Relaxed structures: Fm-3m Fe3Si(111) on P63/mmc Zr3Al3C5(0001)

3 cells of Fe3Si(111) on 4 of Zr3Al3C5(0001), with [11-2] along [11-20]; the film is strained by −2.6% and −2.6% in the plane and +2.9% along its normal. The learned potential PET-MAD placed the film on the substrate, for up to three pairs of terminations. DFT then relaxed up to 6 Å on each side of the interface, with the rest of the substrate held and the rest of the film rigid, and the same atoms of each slab alone.

The interface (12 Al, 20 C, 36 Fe, 12 Si and 12 Zr atoms), relaxed in r2SCAN+rVV10:
92
Lattice="6.6886 0 0 -3.3443 5.7924 0 0 0 40.32" pbc="T T F"
Al 1.669 2.894 7.004
Al 5.013 2.894 7.004
Al -0.003 5.79 7.004
Al 3.341 5.79 7.004
C 1.669 0.963 7.206
C 5.013 0.963 7.206
C -0.003 3.859 7.206
C 3.341 3.859 7.206
Al 1.674 0.967 9.171
Al 5.018 0.967 9.171
Al 0.002 3.863 9.171
Al 3.346 3.863 9.171
C 0.001 0.001 10.052
C 3.346 0.001 10.052
C -1.671 2.897 10.052
C 1.673 2.897 10.052
Zr 0 1.931 11.476
Zr 3.344 1.931 11.476
Zr -1.672 4.827 11.476
Zr 1.672 4.827 11.476
C 1.672 0.965 12.73
C 5.016 0.965 12.73
C 0 3.862 12.73
C 3.344 3.862 12.73
Zr 3.348 0.006 14.124
Zr -1.663 2.89 14.124
Zr 1.676 2.895 14.108
Zr 3.341 5.789 14.123
C -0.006 1.927 15.513
C 3.354 1.924 15.513
C -1.669 4.826 15.505
C 1.676 4.834 15.512
Zr 1.641 0.977 16.757
Zr 5.018 0.966 16.83
Zr 3.351 3.828 16.757
Zr 0.027 3.884 16.757
C 1.678 2.894 18.164
C 0.057 0.095 18.391
C 4.911 2.886 18.395
C 0.067 5.697 18.393
Al 3.173 1.837 19.066
Al 0.012 2.123 19.062
Al 1.845 4.722 19.061
Al -1.667 4.825 19.094
Fe 0.217 0.388 20.715
Fe 4.592 2.87 20.709
Fe 0.247 5.422 20.711
Fe 2.542 1.463 21.581
Fe 0.017 2.864 21.576
Fe 2.493 4.349 21.571
Fe -1.661 4.824 22.126
Fe 5.033 0.963 22.23
Fe 1.686 2.898 23.116
Si 0.539 0.882 23.24
Si 4.005 2.904 23.234
Si 0.515 4.899 23.234
Fe 2.792 0.988 24.06
Fe -0.518 2.893 24.059
Fe 2.785 4.804 24.055
Fe 5.032 0.964 24.879
Fe -1.658 4.826 24.867
Fe 1.687 2.894 25.252
Fe 0.552 0.925 25.785
Fe 3.96 2.897 25.782
Fe 0.549 4.861 25.782
Si 2.801 0.963 26.613
Si -0.543 2.894 26.613
Si 2.801 4.825 26.613
Fe 5.031 0.963 27.446
Fe 1.686 2.894 27.446
Fe -1.658 4.825 27.446
Fe 0.572 0.963 28.279
Fe 3.916 2.894 28.279
Fe 0.572 4.825 28.279
Fe 2.801 0.963 29.112
Fe -0.543 2.894 29.112
Fe 2.801 4.825 29.112
Si 5.031 0.963 29.945
Si 1.686 2.894 29.945
Si -1.658 4.825 29.945
Fe 0.572 0.963 30.777
Fe 3.916 2.894 30.777
Fe 0.572 4.825 30.777
Fe 2.801 0.963 31.61
Fe -0.543 2.894 31.61
Fe 2.801 4.825 31.61
Fe 5.031 0.963 32.443
Fe 1.686 2.894 32.443
Fe -1.658 4.825 32.443
Si 0.572 0.963 33.276
Si 3.916 2.894 33.276
Si 0.572 4.825 33.276

The strained slab of Fm-3m Fe3Si(111) alone (36 Fe and 12 Si atoms), relaxed in r2SCAN+rVV10:
48
Lattice="6.6886 0 0 -3.3443 5.7924 0 0 0 25.6" pbc="T T F"
Fe 0.423 0.98 6.584
Fe 3.971 2.777 6.576
Fe 0.637 4.955 6.59
Fe 2.684 0.973 7.529
Fe -0.509 3.005 7.526
Fe 2.858 4.746 7.525
Fe 5.024 0.973 7.993
Fe 1.674 2.914 8.23
Fe -1.667 4.841 8.256
Si 0.553 0.981 9.143
Si 3.91 2.894 9.136
Si 0.564 4.847 9.148
Fe 2.788 0.976 9.921
Fe -0.556 2.908 9.92
Fe 2.792 4.834 9.918
Fe 5.02 0.974 10.707
Fe 1.674 2.906 10.763
Fe -1.669 4.836 10.77
Fe 0.551 0.975 11.592
Fe 3.907 2.897 11.59
Fe 0.566 4.843 11.595
Si 2.788 0.972 12.383
Si -0.556 2.903 12.383
Si 2.788 4.833 12.383
Fe 5.017 0.972 13.216
Fe 1.673 2.903 13.216
Fe -1.671 4.833 13.216
Fe 0.558 0.972 14.049
Fe 3.902 2.903 14.049
Fe 0.558 4.833 14.049
Fe 2.788 0.972 14.882
Fe -0.556 2.903 14.882
Fe 2.788 4.833 14.882
Si 5.017 0.972 15.715
Si 1.673 2.903 15.715
Si -1.671 4.833 15.715
Fe 0.558 0.972 16.548
Fe 3.902 2.903 16.548
Fe 0.558 4.833 16.548
Fe 2.788 0.972 17.381
Fe -0.556 2.903 17.381
Fe 2.788 4.833 17.381
Fe 5.017 0.972 18.214
Fe 1.673 2.903 18.214
Fe -1.671 4.833 18.214
Si 0.558 0.972 19.047
Si 3.902 2.903 19.047
Si 0.558 4.833 19.047

The interface (12 Al, 20 C, 36 Fe, 12 Si and 12 Zr atoms), relaxed in r2SCAN+rVV10:
92
Lattice="6.6886 0 0 -3.3443 5.7924 0 0 0 40.32" pbc="T T F"
Al 0.001 1.932 7.155
Al 3.345 1.932 7.155
Al -1.671 4.829 7.155
Al 1.673 4.829 7.155
C 0.002 0 7.592
C 3.346 0 7.592
C -1.671 2.896 7.592
C 1.674 2.896 7.592
Zr 1.67 0.966 9.374
Zr 5.015 0.966 9.374
Zr -0.002 3.862 9.374
Zr 3.343 3.862 9.374
C -0.001 1.929 10.584
C 3.343 1.929 10.584
C -1.673 4.826 10.584
C 1.671 4.826 10.584
Zr 0 0 11.982
Zr 3.344 0 11.982
Zr -1.672 2.896 11.982
Zr 1.672 2.896 11.982
C 1.672 0.965 13.366
C 5.016 0.965 13.366
C 0 3.862 13.366
C 3.344 3.862 13.366
Zr -0.013 1.929 14.626
Zr 3.35 1.924 14.626
Zr -1.673 4.828 14.578
Zr 1.675 4.839 14.626
C 3.337 0.016 16.122
C -1.647 2.895 16.121
C 3.336 5.776 16.122
C 1.679 2.897 16.353
Al 1.642 0.855 16.909
Al 5.017 0.966 16.899
Al -0.075 3.944 16.911
Al 3.464 3.892 16.91
Al 1.685 2.898 18.458
C 5.015 0.968 18.864
C 1.608 0.968 18.969
C 3.386 3.81 18.975
C 0.042 3.916 18.975
Al 3.342 0.082 19.085
Al -1.592 2.858 19.087
Al 3.273 5.756 19.084
Fe -1.682 4.834 20.569
Fe 1.636 2.883 20.761
Fe 5.009 0.966 20.86
Fe 3.87 2.983 21.522
Fe 0.481 4.777 21.537
Fe 0.62 0.925 21.552
Fe -0.593 2.831 22.25
Fe 2.843 0.987 22.252
Fe 2.723 4.867 22.26
Si -1.686 4.826 23.124
Si 1.654 2.893 23.189
Si 5.006 0.96 23.285
Fe 0.569 0.954 23.974
Fe 3.88 2.916 23.965
Fe 0.523 4.803 23.97
Fe 2.783 0.965 24.802
Fe -0.574 2.88 24.801
Fe 2.764 4.827 24.803
Fe -1.687 4.82 25.638
Fe 5.002 0.959 25.678
Fe 1.657 2.89 25.656
Si 0.541 0.957 26.439
Si 3.885 2.888 26.439
Si 0.541 4.818 26.439
Fe 2.77 0.957 27.271
Fe -0.574 2.888 27.271
Fe 2.77 4.818 27.271
Fe 5 0.957 28.104
Fe 1.655 2.888 28.104
Fe -1.689 4.818 28.104
Fe 0.541 0.957 28.937
Fe 3.885 2.888 28.937
Fe 0.541 4.818 28.937
Si 2.77 0.957 29.77
Si -0.574 2.888 29.77
Si 2.77 4.818 29.77
Fe 5 0.957 30.603
Fe 1.655 2.888 30.603
Fe -1.689 4.818 30.603
Fe 0.541 0.957 31.436
Fe 3.885 2.888 31.436
Fe 0.541 4.818 31.436
Fe 2.77 0.957 32.269
Fe -0.574 2.888 32.269
Fe 2.77 4.818 32.269
Si 5 0.957 33.102
Si 1.655 2.888 33.102
Si -1.689 4.818 33.102

The interface (12 Al, 20 C, 36 Fe, 12 Si and 12 Zr atoms), relaxed in r2SCAN+rVV10:
92
Lattice="6.6886 0 0 -3.3443 5.7924 0 0 0 40.32" pbc="T T F"
Al 0.001 1.932 7.173
Al 3.345 1.932 7.173
Al -1.671 4.829 7.173
Al 1.673 4.829 7.173
C 0.002 0 7.609
C 3.346 0 7.609
C -1.671 2.896 7.609
C 1.674 2.896 7.609
Zr 1.67 0.966 9.392
Zr 5.015 0.966 9.392
Zr -0.002 3.862 9.392
Zr 3.343 3.862 9.392
C -0.001 1.929 10.601
C 3.343 1.929 10.601
C -1.673 4.826 10.601
C 1.671 4.826 10.601
Zr 0 0 11.999
Zr 3.344 0 11.999
Zr -1.672 2.896 11.999
Zr 1.672 2.896 11.999
C 1.672 0.965 13.384
C 5.016 0.965 13.384
C 0 3.862 13.384
C 3.344 3.862 13.384
Zr -0.01 1.929 14.634
Zr 3.348 1.925 14.633
Zr -1.673 4.828 14.591
Zr 1.674 4.837 14.634
C 3.335 0.016 16.14
C -1.651 2.896 16.141
C 3.337 5.774 16.141
C 1.675 2.895 16.358
Al 1.643 0.862 16.912
Al 5.017 0.965 16.888
Al -0.072 3.939 16.911
Al 3.45 3.886 16.912
Al 1.673 2.895 18.468
C 5.017 0.965 18.847
Al 3.346 0.057 19.03
C 1.624 0.97 18.982
Al -1.621 2.866 19.028
C 3.365 3.815 18.983
C 0.031 3.901 18.98
Al 3.294 5.763 19.03
Fe -1.672 4.827 20.62
Fe 5.018 0.966 20.815
Fe 1.672 2.897 20.773
Fe 0.612 0.942 21.491
Fe 3.896 2.954 21.489
Fe 0.512 4.793 21.491
Si 2.839 0.978 22.406
Si -0.57 2.846 22.404
Si 2.75 4.863 22.405
Fe 1.672 2.893 23.125
Fe -1.673 4.825 23.073
Fe 5.017 0.964 23.167
Fe 0.563 0.956 24.005
Fe 3.904 2.902 24.004
Fe 0.548 4.822 24.004
Fe 2.784 0.965 24.842
Fe -0.553 2.894 24.842
Fe 2.785 4.819 24.842
Si 5.015 0.96 25.625
Si 1.671 2.891 25.633
Si -1.675 4.822 25.611
Fe 0.556 0.96 26.463
Fe 3.9 2.891 26.463
Fe 0.556 4.822 26.463
Fe 2.785 0.96 27.296
Fe -0.559 2.891 27.296
Fe 2.785 4.822 27.296
Fe 5.015 0.96 28.129
Fe 1.671 2.891 28.129
Fe -1.674 4.822 28.129
Si 0.556 0.96 28.962
Si 3.9 2.891 28.962
Si 0.556 4.822 28.962
Fe 2.785 0.96 29.795
Fe -0.559 2.891 29.795
Fe 2.785 4.822 29.795
Fe 5.015 0.96 30.628
Fe 1.671 2.891 30.628
Fe -1.674 4.822 30.628
Fe 0.556 0.96 31.46
Fe 3.9 2.891 31.46
Fe 0.556 4.822 31.46
Si 2.785 0.96 32.293
Si -0.559 2.891 32.293
Si 2.785 4.822 32.293
Fe 5.015 0.96 33.126
Fe 1.671 2.891 33.126
Fe -1.674 4.822 33.126

The strained slab of Fm-3m Fe3Si(111) alone (36 Fe and 12 Si atoms), relaxed in r2SCAN+rVV10:
48
Lattice="6.6886 0 0 -3.3443 5.7924 0 0 0 25.6" pbc="T T F"
Fe 5.018 0.968 6.698
Fe 1.674 2.899 6.698
Fe -1.67 4.83 6.698
Fe 0.559 0.968 7.524
Fe 3.903 2.899 7.524
Fe 0.559 4.83 7.524
Si 2.788 0.968 8.282
Si -0.556 2.899 8.282
Si 2.788 4.83 8.282
Fe 5.017 0.967 9.062
Fe 1.673 2.897 9.062
Fe -1.672 4.828 9.062
Fe 0.557 0.965 9.947
Fe 3.901 2.896 9.947
Fe 0.557 4.827 9.947
Fe 2.786 0.965 10.761
Fe -0.558 2.896 10.761
Fe 2.786 4.827 10.761
Si 5.015 0.964 11.546
Si 1.671 2.895 11.546
Si -1.673 4.825 11.546
Fe 0.557 0.965 12.383
Fe 3.901 2.895 12.383
Fe 0.557 4.826 12.383
Fe 2.786 0.965 13.216
Fe -0.558 2.895 13.216
Fe 2.786 4.826 13.216
Fe 5.016 0.965 14.049
Fe 1.672 2.895 14.049
Fe -1.673 4.826 14.049
Si 0.557 0.965 14.882
Si 3.901 2.895 14.882
Si 0.557 4.826 14.882
Fe 2.786 0.965 15.715
Fe -0.558 2.895 15.715
Fe 2.786 4.826 15.715
Fe 5.016 0.965 16.548
Fe 1.672 2.895 16.548
Fe -1.673 4.826 16.548
Fe 0.557 0.965 17.381
Fe 3.901 2.895 17.381
Fe 0.557 4.826 17.381
Si 2.786 0.965 18.214
Si -0.558 2.895 18.214
Si 2.786 4.826 18.214
Fe 5.016 0.965 19.047
Fe 1.672 2.895 19.047
Fe -1.673 4.826 19.047
